Relaxed crystal structures

SrMg14ZnO16 (P4/mmm), relaxed in HSE06:
{"group": "P4/mmm", "cell": {"a": 8.55, "c": 4.341}, "sites": [["Mg", "2e", 0, 0.5, 0.5], ["Mg", "4k", 0.2559, 0.2559, 0.5], ["Mg", "4l", 0.2599, 0, 0], ["Mg", "4n", 0.2516, 0.5, 0], ["Sr", "1b", 0, 0, 0.5], ["Zn", "1d", 0.5, 0.5, 0.5], ["O", "1a", 0, 0, 0], ["O", "1c", 0.5, 0.5, 0], ["O", "2f", 0, 0.5, 0], ["O", "4j", 0.2506, 0.2506, 0], ["O", "4m", 0.2716, 0, 0.5], ["O", "4o", 0.2519, 0.5, 0.5]]}

SrMg14ZnO16 (I4/mmm), relaxed in HSE06:
{"group": "I4/mmm", "cell": {"a": 8.598, "c": 8.539}, "sites": [["Sr", "2a", 0, 0, 0], ["Zn", "2b", 0, 0, 0.5], ["Mg", "4c", 0, 0.5, 0], ["Mg", "8h", 0.2551, 0.2551, 0], ["Mg", "16n", 0, 0.2558, 0.2547], ["O", "4e", 0, 0, 0.2694], ["O", "8i", 0.2689, 0, 0], ["O", "8j", 0.2451, 0.5, 0], ["O", "4d", 0, 0.5, 0.25], ["O", "8f", 0.25, 0.25, 0.25]]}

Mg14CdZnO16 (I4/mmm), relaxed in HSE06:
{"group": "I4/mmm", "cell": {"a": 8.504, "c": 8.49}, "sites": [["Cd", "2a", 0, 0, 0], ["Zn", "2b", 0, 0, 0.5], ["Mg", "4c", 0, 0.5, 0], ["Mg", "8h", 0.2523, 0.2523, 0], ["Mg", "16n", 0, 0.2526, 0.2523], ["O", "4e", 0, 0, 0.2618], ["O", "8i", 0.2623, 0, 0], ["O", "8j", 0.2462, 0.5, 0], ["O", "4d", 0, 0.5, 0.25], ["O", "8f", 0.25, 0.25, 0.25]]}

CaMg14ZnO16 (I4/mmm), relaxed in HSE06:
{"group": "I4/mmm", "cell": {"a": 8.515, "c": 8.486}, "sites": [["Ca", "2a", 0, 0, 0], ["Zn", "2b", 0, 0, 0.5], ["Mg", "4c", 0, 0.5, 0], ["Mg", "8h", 0.2529, 0.2529, 0], ["Mg", "16n", 0, 0.2534, 0.2529], ["O", "4e", 0, 0, 0.2611], ["O", "8i", 0.2616, 0, 0], ["O", "8j", 0.2461, 0.5, 0], ["O", "4d", 0, 0.5, 0.25], ["O", "8f", 0.25, 0.25, 0.25]]}
